Relaxed surfaces of Ba3SrTi4O12 (I4mm)

Miller indices refer to the conventional cell with roughly a = 8.0 Å, c = 8.4 Å. A slab's termination, or an adsorbate's site, needn't be the most stable one. Unless it was free, the lattice is the bulk crystal's, which may come from another functional.

A (211) slab (12 Ba, 48 O, 4 Sr and 16 Ti atoms), relaxed in r2SCAN with the first 27 atoms held:
80
Lattice="6.9132 0 0 0.2455 11.3366 0 0 0 28.7851" pbc="T T F"
Ti 5.688 2.678 12.04
Sr 2.356 8.343 12.032
Ti 5.804 8.346 12.03
O 4.611 1.402 12.798
O 4.647 4.183 12.789
O 4.703 7.071 12.753
O 4.763 9.851 12.779
O 6.904 2.758 13.597
Ba 6.925 5.535 13.625
O 7.045 8.414 13.584
Ti 3.547 11.147 13.647
Ba 7.045 11.2 13.627
Ti 3.432 5.479 13.657
O 2.273 1.329 14.418
O 2.379 4.173 14.397
O 2.374 6.998 14.388
O 2.47 9.842 14.353
O 4.647 5.559 15.214
Ba 4.658 8.341 15.249
O 4.76 11.25 15.222
Ti 1.031 2.629 15.274
Sr 4.496 2.626 15.275
Ti 1.161 8.297 15.284
O 6.844 1.354 15.997
O 6.904 4.134 16.023
O 6.997 7.021 16.042
O 7.034 9.802 16.033
O 4.407 8.35 7.629
O 4.453 2.709 7.694
Ba 6.802 8.403 8.555
O 6.648 0.024 8.849
Sr 6.663 2.688 8.81
O 6.778 5.636 8.831
Ti 3.302 2.751 8.975
Ti 3.381 8.414 9.01
O 2.172 1.361 9.428
O 2.261 4.226 9.393
O 2.369 9.899 9.4
O 2.285 7.024 9.508
Ti 0.992 5.558 10.155
Ti 1.118 11.218 10.169
O 4.555 2.761 10.368
Ba 4.556 5.561 10.382
O 4.652 8.449 10.366
Ba 4.673 11.237 10.385
O 6.921 4.183 11.109
O 7.072 9.855 11.122
O 6.834 1.396 11.159
O 6.957 7.062 11.163
Ba 2.194 2.724 12.011
O 2.427 5.63 12.077
O 2.555 11.265 12.061
O 2.238 2.698 16.843
Ti 5.653 5.441 16.802
Ba 2.324 5.497 16.78
Ti 5.778 11.135 16.81
Ba 2.442 11.164 16.777
O 2.314 8.379 16.891
O 4.562 1.263 17.638
O 4.638 4.128 17.622
O 4.661 6.907 17.646
O 4.761 9.821 17.641
Sr 6.977 8.333 18.281
Ba 6.898 2.67 18.45
O 6.925 5.603 18.511
O 7.056 11.131 18.511
Ti 3.48 2.622 18.649
Ti 3.628 8.288 18.66
O 2.291 1.256 19.395
O 2.334 4.078 19.371
O 2.502 9.709 19.444
O 2.435 6.966 19.452
Ti 1.296 5.536 19.833
Ti 1.426 11.145 19.837
O 4.68 2.68 19.938
O 4.925 8.339 19.873
Ba 4.82 5.498 20.279
Ba 4.945 11.109 20.281
O 0.306 5.447 21.233
O 0.434 11.173 21.239

A (001) slab (18 Ba, 72 O, 6 Sr and 24 Ti atoms), relaxed in r2SCAN with the first 48 atoms held:
120
Lattice="11.1886 0 0 0 11.1886 0 0 0 27.9181" pbc="T T F"
Ba 0 0 11.89
Ba 2.797 2.797 11.895
Ba 8.391 2.797 11.895
Ba 5.594 5.594 11.89
Ba 2.797 8.391 11.895
Ba 8.391 8.391 11.895
Sr 5.594 0 11.962
Sr 0 5.594 11.962
O 1.394 1.394 13.846
O 4.209 1.385 13.839
O 6.98 1.385 13.839
O 9.794 1.394 13.846
O 1.385 4.209 13.839
O 4.2 4.2 13.846
O 6.989 4.2 13.846
O 9.803 4.209 13.839
O 1.385 6.98 13.839
O 4.2 6.989 13.846
O 6.989 6.989 13.846
O 9.803 6.98 13.839
O 1.394 9.794 13.846
O 4.209 9.803 13.839
O 6.98 9.803 13.839
O 9.794 9.794 13.846
Ti 2.788 0 13.995
Ti 8.4 0 13.995
Ti 0 2.788 13.995
Ti 5.594 2.806 13.995
Ti 2.806 5.594 13.995
Ti 8.383 5.594 13.995
Ti 0 8.4 13.995
Ti 5.594 8.383 13.995
O 2.759 0 15.828
O 8.43 0 15.828
O 0 2.759 15.828
O 5.594 2.836 15.828
O 2.836 5.594 15.828
O 8.353 5.594 15.828
O 0 8.43 15.828
O 5.594 8.353 15.828
Sr 0 0 16.023
Ba 5.594 0 15.951
Ba 2.797 2.797 15.956
Ba 8.391 2.797 15.956
Ba 0 5.594 15.951
Sr 5.594 5.594 16.023
Ba 2.797 8.391 15.956
Ba 8.391 8.391 15.956
Sr 0.018 0.168 7.958
Sr 5.576 5.762 7.958
O 0.676 2.302 8.414
O 4.918 7.896 8.414
O 3.736 5.005 9.071
O 1.859 10.6 9.071
O 9.368 4.089 9.404
O 7.415 9.683 9.404
O 4.031 1.824 9.508
O 6.565 4.113 9.467
O 1.563 7.419 9.508
O 10.218 9.707 9.467
O 9.696 1.213 9.565
O 7.087 6.808 9.565
Ti 10.922 3.046 9.665
Ti 5.861 8.64 9.665
Ti 3.28 0.097 9.824
Ti 2.314 5.691 9.824
Ti 8.344 0.015 9.925
O 6.901 1.219 9.873
Ti 5.694 2.586 9.912
O 0.909 4.581 9.862
Ti 8.439 5.61 9.925
O 9.882 6.813 9.873
Ti 11.089 8.181 9.912
O 4.685 10.175 9.862
O 11.15 2.722 11.528
O 5.633 8.316 11.528
O 2.877 0.122 11.626
O 2.717 5.717 11.626
O 5.534 2.764 11.7
O 8.383 5.494 11.714
O 0.06 8.358 11.7
O 8.4 11.088 11.714
O 1.384 1.385 17.906
O 4.153 1.442 17.915
O 7.035 1.442 17.914
O 9.805 1.385 17.906
O 1.441 4.154 17.915
O 4.21 4.211 17.905
O 6.978 4.211 17.905
O 9.748 4.153 17.915
O 1.441 7.036 17.915
O 4.21 6.979 17.906
O 6.978 6.979 17.906
O 9.748 7.036 17.914
O 4.154 9.748 17.915
O 7.035 9.748 17.915
O 1.384 9.805 17.905
O 9.804 9.805 17.905
Ti 2.842 -0.001 18.145
Ti 8.347 -0.001 18.144
Ti 0 2.842 18.147
Ti 5.594 2.751 18.143
Ti 2.752 5.593 18.145
Ti 8.436 5.593 18.144
Ti 0 8.345 18.143
Ti 5.594 8.436 18.147
Ba 0 -0.001 19.861
O 2.678 0 19.918
O 8.511 0 19.917
O 0 2.678 19.919
Ba 2.798 2.796 19.945
Ba 8.39 2.796 19.945
O 5.594 2.916 19.916
O 2.916 5.594 19.918
Ba 5.595 5.594 19.861
O 8.272 5.594 19.917
O 5.594 8.272 19.919
Ba 2.796 8.39 19.945
Ba 8.393 8.39 19.945
O 0 8.511 19.916

A (211) slab (12 Ba, 48 O, 4 Sr and 16 Ti atoms), relaxed in r2SCAN with the first 24 atoms held:
80
Lattice="6.9132 0 0 0.2455 11.3366 0 0 0 28.7943" pbc="T T F"
O 6.997 4.223 12.718
O 6.901 1.378 12.753
O 7.045 7.046 12.783
O 0.238 9.89 12.762
Ba 2.272 2.722 13.614
Ti 5.688 2.678 13.649
O 2.374 5.631 13.587
Sr 2.356 8.343 13.64
Ti 5.804 8.346 13.639
O 2.507 11.276 13.579
O 4.611 1.402 14.407
O 4.647 4.183 14.398
O 4.703 7.071 14.362
O 4.763 9.851 14.388
O 6.904 2.758 15.206
Ba 6.925 5.535 15.233
O 7.045 8.414 15.193
Ba 7.045 11.2 15.235
Ti 3.432 5.479 15.266
Ti 3.547 11.147 15.255
O 2.273 1.329 16.027
O 2.379 4.173 16.006
O 2.374 6.998 15.996
O 2.47 9.842 15.962
O 6.655 5.582 7.574
O 6.781 11.213 7.583
Ba 2.148 5.566 8.509
Ba 2.272 11.276 8.529
O 2.279 8.47 8.84
O 2.029 2.825 8.898
Ti 5.676 5.554 8.986
Ti 5.792 11.283 8.987
O 4.483 1.403 9.392
O 4.59 4.13 9.434
O 4.642 7.029 9.444
O 4.714 9.849 9.458
Ti 3.251 2.741 10.157
Ti 3.415 8.405 10.167
O 6.857 0.018 10.306
O 6.996 5.568 10.295
Ba 6.964 8.416 10.395
Sr 6.842 2.739 10.559
O 2.447 9.91 11.146
O 2.266 1.386 11.152
O 2.348 4.249 11.164
O 2.39 7.065 11.173
O 4.711 2.778 12.042
Ti 1.233 5.552 11.998
Ba 4.612 5.576 12.003
Ti 1.355 11.203 12.005
Ba 4.733 11.247 12.004
O 4.801 8.46 12.057
Sr 4.567 2.649 16.696
Ti 1.001 2.649 16.805
O 4.609 5.555 16.84
Ti 1.158 8.318 16.77
Ba 4.715 8.357 16.766
O 4.724 11.256 16.843
O 6.872 1.368 17.647
O 6.942 4.108 17.658
O 7.028 7.037 17.651
O 7.064 9.769 17.657
O 2.331 2.719 18.445
Ba 2.383 5.527 18.435
O 2.431 8.4 18.442
Ba 2.504 11.207 18.426
Ti 5.88 5.485 18.645
Ti 5.999 11.141 18.656
O 4.618 1.247 19.38
O 4.707 4.122 19.398
O 4.719 6.924 19.397
O 4.817 9.779 19.431
Ti 3.577 2.697 19.796
Ti 3.65 8.361 19.833
O 0.166 5.593 19.925
O 0.294 11.181 19.93
Sr 0.298 8.328 19.991
Ba 0.157 2.661 20.26
O 2.505 8.313 21.117
O 2.552 2.671 21.179

A (112) slab (12 Ba, 48 O, 4 Sr and 16 Ti atoms), relaxed in r2SCAN with the first 28 atoms held:
80
Lattice="6.9132 0 0 0 11.1886 0 0 0 28.9474" pbc="T T F"
Ti 0.916 2.788 12.127
Ba 4.413 2.797 12.071
Ti 0.916 8.4 12.127
Ba 4.413 8.391 12.071
O 2.131 1.394 12.825
O 2.128 4.209 12.814
O 2.128 6.98 12.814
O 2.131 9.794 12.825
O 6.752 2.759 13.61
O 6.752 8.43 13.61
Ba 6.679 5.594 13.71
Ti 3.172 0 13.765
Sr 6.637 0 13.768
Ti 3.186 5.594 13.775
O 4.413 1.385 14.473
O 4.402 4.2 14.474
O 4.402 6.989 14.474
O 4.413 9.803 14.473
O 2.071 0 15.231
O 2.133 5.594 15.276
Ba 2.027 2.797 15.358
Ti 5.443 2.806 15.413
Ba 2.027 8.391 15.358
Ti 5.443 8.383 15.413
O 6.655 1.385 16.101
O 6.658 4.2 16.112
O 6.658 6.989 16.112
O 6.655 9.803 16.101
O 2.479 2.774 7.63
O 2.479 8.414 7.63
Ba 0.075 2.814 8.588
Ba 0.075 8.374 8.588
O 6.901 0.001 8.925
Ti 3.453 2.831 9.045
O 0.129 5.595 8.991
Ti 3.453 8.358 9.045
O 4.512 1.386 9.543
O 4.549 4.25 9.495
O 4.548 6.938 9.495
O 4.513 9.802 9.543
Ti 5.809 5.594 10.245
Ti 5.763 0 10.257
O 2.147 2.877 10.354
O 2.147 8.313 10.354
Ba 2.221 0 10.469
Sr 2.216 5.594 10.634
O 6.789 1.408 11.247
O 6.789 9.781 11.247
O 6.77 4.185 11.268
O 6.77 7.004 11.268
O 4.395 0 12.21
O 4.333 5.594 12.178
Sr 4.321 5.594 16.799
Ti 0.901 0 16.851
Ba 4.303 0 16.873
Ti 0.946 5.595 16.897
O 4.398 2.839 16.959
O 4.398 8.349 16.959
O 2.011 1.358 17.767
O 2.02 4.238 17.774
O 2.02 6.95 17.775
O 2.011 9.83 17.768
O 6.58 5.595 18.547
O 6.614 0 18.553
Ba 6.591 2.805 18.553
Ba 6.59 8.385 18.553
Ti 3.04 2.792 18.778
Ti 3.039 8.399 18.779
O 4.262 1.417 19.527
O 4.239 4.169 19.515
O 4.24 7.02 19.515
O 4.262 9.772 19.527
Ti 5.38 0.001 19.945
Ti 5.33 5.595 19.909
Sr 1.819 0.002 20.111
O 1.867 2.751 20.077
O 1.867 8.436 20.078
Ba 1.84 5.595 20.401
O 6.521 0.002 21.233
O 6.357 5.594 21.294

A (103) slab (12 Ba, 48 O, 4 Sr and 16 Ti atoms), relaxed in r2SCAN with the first 30 atoms held:
80
Lattice="7.9115 0 0 3.9558 12.5431 0 0 0 26.6524" pbc="T T F"
O 3.956 0.065 11.747
O 7.912 0.086 11.732
Ba 7.912 6.368 11.82
Ti 1.984 0.113 11.888
Ti 5.927 0.113 11.888
Sr 3.956 6.39 11.883
O 2.005 4.481 12.33
O 5.906 4.481 12.33
O 5.94 10.743 12.385
O 9.883 10.743 12.385
O 3.956 8.851 13.025
O 7.912 8.877 13.024
Ba 3.956 2.626 13.101
Ba 7.912 2.624 13.096
Ti 5.94 8.925 13.164
Ti 9.883 8.925 13.164
O 2.005 0.687 13.629
O 5.906 0.687 13.629
O 5.915 6.998 13.659
O 9.908 6.998 13.659
O 3.956 5.144 14.294
O 7.912 5.123 14.309
Ti 1.972 5.171 14.449
Ti 5.94 5.171 14.449
Ba 3.956 11.426 14.382
Sr 7.912 11.448 14.445
O 1.972 3.257 14.947
O 5.94 3.257 14.947
O 5.961 9.539 14.892
O 9.862 9.539 14.892
O 3.956 11.537 7.6
O 7.912 11.524 7.625
Ti 5.914 11.124 7.998
Ti 9.909 11.124 7.998
O 5.919 9.471 8.487
O 9.904 9.471 8.487
O 3.956 7.54 9.108
O 7.912 7.555 9.138
Ba 3.956 1.267 9.32
Ti 5.916 7.469 9.347
Ti 9.907 7.469 9.347
Sr 7.912 1.219 9.556
O 5.895 12.012 9.559
O 9.928 12.012 9.559
O 1.997 5.657 9.814
O 5.915 5.657 9.814
O 3.956 3.741 10.344
O 7.912 3.703 10.325
Ti 1.99 3.957 10.644
Ti 5.922 3.957 10.644
Ba 3.956 10.024 10.594
Ba 7.912 10.023 10.58
O 1.971 1.92 10.874
O 5.941 1.92 10.874
O 5.895 8.148 10.981
O 9.928 8.148 10.981
O 7.912 1.483 15.536
O 3.956 1.499 15.605
Ti 1.976 1.417 15.85
Ti 5.935 1.417 15.85
Ba 3.956 7.739 16.033
Ba 7.912 7.723 16.056
O 1.93 5.595 16.173
O 5.982 5.595 16.173
O 5.961 12.184 16.164
O 9.862 12.184 16.164
Sr 7.912 3.801 16.633
O 3.956 10.379 16.83
O 7.912 10.385 16.797
Ba 3.956 3.901 16.891
Ti 5.937 10.197 17.219
Ti 9.886 10.197 17.219
O 1.902 2.158 17.501
O 6.009 2.158 17.501
O 5.928 8.461 17.494
O 9.895 8.461 17.494
Ba 3.956 0.037 18.319
Ba 7.912 0.045 18.342
O 5.944 11.119 18.754
O 9.879 11.119 18.754

A (100) slab with CO added as an adsorbate (9 Ba, 1 C, 37 O, 3 Sr and 12 Ti atoms), relaxed in r2SCAN with the first 34 atoms held:
62
Lattice="7.9115 0 0 0 8.1232 0 0 0 27.7218" pbc="T T F"
O 3.956 1.474 6.572
O 0 1.558 6.555
O 2.008 3.682 6.654
O 5.903 3.682 6.654
Ti 2.003 2.003 6.765
Ti 5.909 2.003 6.765
Ba 0 4.247 8.46
Ba 3.956 4.301 8.458
O 2.02 1.775 8.579
O 5.891 1.775 8.579
O 2.028 6.196 8.736
O 5.883 6.196 8.736
Ba 0 8.055 8.687
Sr 3.956 0.045 8.864
O 0 2.001 10.542
O 1.966 3.95 10.509
O 5.946 3.95 10.509
O 3.956 1.984 10.597
O 0 6.02 10.626
Ti 1.983 6.205 10.586
Ti 5.928 6.205 10.586
Ti 1.962 2.146 10.657
Ti 5.949 2.146 10.657
O 3.956 6.074 10.663
O 1.983 8.085 10.687
O 5.928 8.085 10.687
Ba 3.956 0.008 12.611
O 1.927 2.109 12.611
O 5.985 2.109 12.611
Ba 3.956 4.151 12.611
Sr 0 4.252 12.611
O 1.931 5.958 12.611
O 5.98 5.958 12.611
Ba 0 8.12 12.611
O 3.952 6.076 14.544
O 1.974 8.083 14.535
O 5.915 8.091 14.535
Ti 2.01 2.15 14.608
Ti 6.01 2.139 14.582
O 7.903 6.032 14.595
Ti 1.989 6.199 14.62
Ti 5.931 6.2 14.622
O 3.92 1.988 14.664
O 7.877 2 14.659
O 1.954 3.963 14.701
O 5.933 3.951 14.719
Sr 3.958 0.001 16.282
O 2.043 6.193 16.471
O 5.864 6.199 16.471
Ba 0.005 8.048 16.534
O 1.916 1.824 16.651
O 5.95 1.766 16.714
Ba 0.011 4.289 16.707
Ba 3.969 4.28 16.763
O 3.879 1.42 18.349
Ti 1.854 2.084 18.535
Ti 6.088 2.066 18.555
O 5.99 3.741 18.562
O 1.943 3.758 18.57
O 0.008 1.591 18.75
C 3.739 1.59 19.671
O 4.837 1.619 20.271

A (100) slab with CO added as an adsorbate (9 Ba, 1 C, 37 O, 3 Sr and 12 Ti atoms), relaxed in r2SCAN with the first 34 atoms held:
62
Lattice="7.9115 0 0 0 8.1232 0 0 0 27.7218" pbc="T T F"
O 3.956 1.474 6.572
O 0 1.558 6.555
O 2.008 3.682 6.654
O 5.903 3.682 6.654
Ti 2.003 2.003 6.765
Ti 5.909 2.003 6.765
Ba 0 4.247 8.46
Ba 3.956 4.301 8.458
O 2.02 1.775 8.579
O 5.891 1.775 8.579
O 2.028 6.196 8.736
O 5.883 6.196 8.736
Ba 0 8.055 8.687
Sr 3.956 0.045 8.864
O 0 2.001 10.542
O 1.966 3.95 10.509
O 5.946 3.95 10.509
O 3.956 1.984 10.597
O 0 6.02 10.626
Ti 1.983 6.205 10.586
Ti 5.928 6.205 10.586
Ti 1.962 2.146 10.657
Ti 5.949 2.146 10.657
O 3.956 6.074 10.663
O 1.983 8.085 10.687
O 5.928 8.085 10.687
Ba 3.956 0.008 12.611
O 1.927 2.109 12.611
O 5.985 2.109 12.611
Ba 3.956 4.151 12.611
Sr 0 4.252 12.611
O 1.931 5.958 12.611
O 5.98 5.958 12.611
Ba 0 8.12 12.611
O 1.964 8.082 14.53
O 5.924 8.081 14.53
O 3.912 1.988 14.587
Ti 2.029 2.141 14.583
Ti 6.001 2.152 14.602
O 7.906 6.033 14.583
O 3.948 6.083 14.559
Ti 1.981 6.202 14.619
Ti 5.941 6.2 14.619
O 7.882 1.991 14.726
O 1.941 3.949 14.723
O 5.948 3.962 14.71
Sr 3.968 0.012 16.339
O 1.996 6.196 16.476
O 5.909 6.199 16.476
Ba 0.002 8.049 16.49
O 5.775 1.789 16.629
O 2.103 1.729 16.68
Ba 3.957 4.352 16.724
Ba 0.017 4.285 16.802
O 7.845 1.997 18.272
Ti 2.222 1.985 18.515
Ti 5.748 2.046 18.493
O 2.192 3.663 18.629
O 5.703 3.718 18.631
O 3.983 1.348 18.699
C 7.709 1.403 19.451
O 0.907 1.053 19.943

A (100) slab with CO added as an adsorbate (9 Ba, 1 C, 37 O, 3 Sr and 12 Ti atoms), relaxed in r2SCAN with the first 34 atoms held:
62
Lattice="7.9115 0 0 0 8.1232 0 0 0 27.7218" pbc="T T F"
O 3.956 1.474 6.572
O 0 1.558 6.555
O 2.008 3.682 6.654
O 5.903 3.682 6.654
Ti 2.003 2.003 6.765
Ti 5.909 2.003 6.765
Ba 0 4.247 8.46
Ba 3.956 4.301 8.458
O 2.02 1.775 8.579
O 5.891 1.775 8.579
O 2.028 6.196 8.736
O 5.883 6.196 8.736
Ba 0 8.055 8.687
Sr 3.956 0.045 8.864
O 0 2.001 10.542
O 1.966 3.95 10.509
O 5.946 3.95 10.509
O 3.956 1.984 10.597
O 0 6.02 10.626
Ti 1.983 6.205 10.586
Ti 5.928 6.205 10.586
Ti 1.962 2.146 10.657
Ti 5.949 2.146 10.657
O 3.956 6.074 10.663
O 1.983 8.085 10.687
O 5.928 8.085 10.687
Ba 3.956 0.008 12.611
O 1.927 2.109 12.611
O 5.985 2.109 12.611
Ba 3.956 4.151 12.611
Sr 0 4.252 12.611
O 1.931 5.958 12.611
O 5.98 5.958 12.611
Ba 0 8.12 12.611
O 1.993 8.085 14.528
O 5.94 8.082 14.537
O 4.002 1.984 14.623
Ti 1.902 2.149 14.573
Ti 5.893 2.142 14.572
O 0.004 6.02 14.598
O 3.962 6.077 14.561
Ti 1.976 6.203 14.632
Ti 5.93 6.204 14.635
O 0.026 2.001 14.686
O 5.959 3.95 14.718
O 1.973 3.957 14.711
Sr 3.954 0.036 16.34
O 2.03 6.202 16.483
O 5.89 6.191 16.492
Ba 0.01 8.059 16.54
O 2.055 1.789 16.61
O 5.912 1.762 16.674
Ba 3.936 4.318 16.748
Ba 7.88 4.239 16.77
Ti 1.999 2.026 18.433
Ti 5.803 1.986 18.503
O 2.001 3.715 18.546
O 3.947 1.458 18.649
O 5.844 3.66 18.639
O 0.152 1.53 18.676
C 6.518 1.3 20.632
O 7.023 1.041 21.604

A (100) slab with CO added as an adsorbate (9 Ba, 1 C, 37 O, 3 Sr and 12 Ti atoms), relaxed in r2SCAN with the first 34 atoms held:
62
Lattice="7.9115 0 0 0 8.1232 0 0 0 27.7218" pbc="T T F"
O 3.956 1.474 6.572
O 0 1.558 6.555
O 2.008 3.682 6.654
O 5.903 3.682 6.654
Ti 2.003 2.003 6.765
Ti 5.909 2.003 6.765
Ba 0 4.247 8.46
Ba 3.956 4.301 8.458
O 2.02 1.775 8.579
O 5.891 1.775 8.579
O 2.028 6.196 8.736
O 5.883 6.196 8.736
Ba 0 8.055 8.687
Sr 3.956 0.045 8.864
O 0 2.001 10.542
O 1.966 3.95 10.509
O 5.946 3.95 10.509
O 3.956 1.984 10.597
O 0 6.02 10.626
Ti 1.983 6.205 10.586
Ti 5.928 6.205 10.586
Ti 1.962 2.146 10.657
Ti 5.949 2.146 10.657
O 3.956 6.074 10.663
O 1.983 8.085 10.687
O 5.928 8.085 10.687
Ba 3.956 0.008 12.611
O 1.927 2.109 12.611
O 5.985 2.109 12.611
Ba 3.956 4.151 12.611
Sr 0 4.252 12.611
O 1.931 5.958 12.611
O 5.98 5.958 12.611
Ba 0 8.12 12.611
O 3.949 6.075 14.547
O 1.97 8.085 14.537
O 5.914 8.089 14.536
O 3.914 1.983 14.634
Ti 2.017 2.144 14.567
Ti 6.011 2.142 14.568
O 7.904 6.023 14.602
Ti 1.985 6.206 14.633
Ti 5.925 6.207 14.634
O 7.881 1.998 14.682
O 5.932 3.948 14.716
O 1.951 3.95 14.712
Sr 3.954 0.041 16.363
O 2.043 6.195 16.482
O 5.86 6.198 16.482
Ba 7.91 8.032 16.559
O 2.001 1.777 16.654
O 5.884 1.774 16.652
Ba 0.002 4.259 16.757
Ba 3.957 4.297 16.761
Ti 1.995 2.003 18.464
Ti 5.906 2.002 18.463
O 1.996 3.684 18.587
O 5.906 3.683 18.583
O 3.946 1.474 18.656
O 7.902 1.546 18.688
C 0.088 6.109 19.495
O 0.156 6.055 20.616

A (100) slab with CO added as an adsorbate (9 Ba, 1 C, 37 O, 3 Sr and 12 Ti atoms), relaxed in r2SCAN with the first 34 atoms held:
62
Lattice="7.9115 0 0 0 8.1232 0 0 0 27.7218" pbc="T T F"
O 3.956 1.474 6.572
O 0 1.558 6.555
O 2.008 3.682 6.654
O 5.903 3.682 6.654
Ti 2.003 2.003 6.765
Ti 5.909 2.003 6.765
Ba 0 4.247 8.46
Ba 3.956 4.301 8.458
O 2.02 1.775 8.579
O 5.891 1.775 8.579
O 2.028 6.196 8.736
O 5.883 6.196 8.736
Ba 0 8.055 8.687
Sr 3.956 0.045 8.864
O 0 2.001 10.542
O 1.966 3.95 10.509
O 5.946 3.95 10.509
O 3.956 1.984 10.597
O 0 6.02 10.626
Ti 1.983 6.205 10.586
Ti 5.928 6.205 10.586
Ti 1.962 2.146 10.657
Ti 5.949 2.146 10.657
O 3.956 6.074 10.663
O 1.983 8.085 10.687
O 5.928 8.085 10.687
Ba 3.956 0.008 12.611
O 1.927 2.109 12.611
O 5.985 2.109 12.611
Ba 3.956 4.151 12.611
Sr 0 4.252 12.611
O 1.931 5.958 12.611
O 5.98 5.958 12.611
Ba 0 8.12 12.611
O 1.992 8.084 14.527
O 5.942 8.076 14.522
O 3.983 1.982 14.636
Ti 1.909 2.144 14.565
Ti 5.898 2.151 14.606
O 0.008 6.028 14.599
O 3.96 6.079 14.559
Ti 1.977 6.208 14.624
Ti 5.942 6.202 14.62
O 0.034 1.994 14.684
O 1.973 3.948 14.724
O 5.964 3.959 14.716
Sr 3.973 0.012 16.31
O 2.02 6.203 16.478
O 5.896 6.208 16.477
Ba 7.9 8.049 16.542
O 5.916 1.778 16.628
O 1.996 1.732 16.674
Ba 0.017 4.255 16.793
Ba 3.956 4.392 16.75
Ti 2.26 1.954 18.469
Ti 5.754 2.052 18.489
O 3.988 1.344 18.608
O 2.07 3.637 18.602
O 5.866 3.738 18.559
C 7.569 1.282 19.233
O 0.883 0.892 19.39
O 6.706 1.235 20.143

A (100) slab (9 Ba, 36 O, 3 Sr and 12 Ti atoms), relaxed in r2SCAN+rVV10:
60
Lattice="7.9011 0 0 0 8.0386 0 0 0 27.6977" pbc="T T F"
O 3.951 1.449 7.822
O 0 1.54 7.802
O 2.008 3.656 7.885
O 5.894 3.656 7.885
Ti 2 1.978 8.003
Ti 5.901 1.978 8.003
Ba 0 4.184 9.707
Ba 3.951 4.233 9.709
O 2.017 1.771 9.821
O 5.884 1.771 9.821
Ba 0 7.965 9.934
O 2.031 6.137 9.975
O 5.87 6.137 9.975
Sr 3.951 0.031 10.105
O 0 1.995 11.782
O 3.951 1.972 11.835
O 1.966 3.929 11.755
O 5.935 3.929 11.755
Ti 1.98 6.117 11.825
Ti 5.921 6.117 11.825
Ti 1.961 2.109 11.897
Ti 5.94 2.109 11.897
O 0 5.956 11.865
O 3.951 6.014 11.905
O 1.978 8.017 11.928
O 5.923 8.017 11.928
O 1.922 2.092 13.849
O 5.979 2.092 13.849
Ba 3.951 4.097 13.849
Sr 0 4.181 13.849
O 1.928 5.906 13.849
O 5.973 5.906 13.849
Ba 0 8.025 13.849
Ba 3.951 8.038 13.849
Ti 1.961 2.109 15.801
Ti 5.94 2.109 15.801
O 0 5.956 15.833
O 3.951 6.014 15.793
O 1.978 8.017 15.77
O 5.923 8.017 15.77
O 0 1.995 15.916
O 3.951 1.972 15.862
O 1.966 3.929 15.943
O 5.935 3.929 15.943
Ti 1.98 6.117 15.873
Ti 5.921 6.117 15.873
Sr 3.951 0.031 17.592
O 2.031 6.137 17.723
O 5.87 6.137 17.723
Ba 0 7.965 17.764
O 2.017 1.771 17.877
O 5.884 1.771 17.877
Ba 0 4.184 17.991
Ba 3.951 4.233 17.989
Ti 2 1.978 19.695
Ti 5.901 1.978 19.695
O 2.008 3.656 19.813
O 5.894 3.656 19.813
O 3.951 1.449 19.875
O 0 1.54 19.896
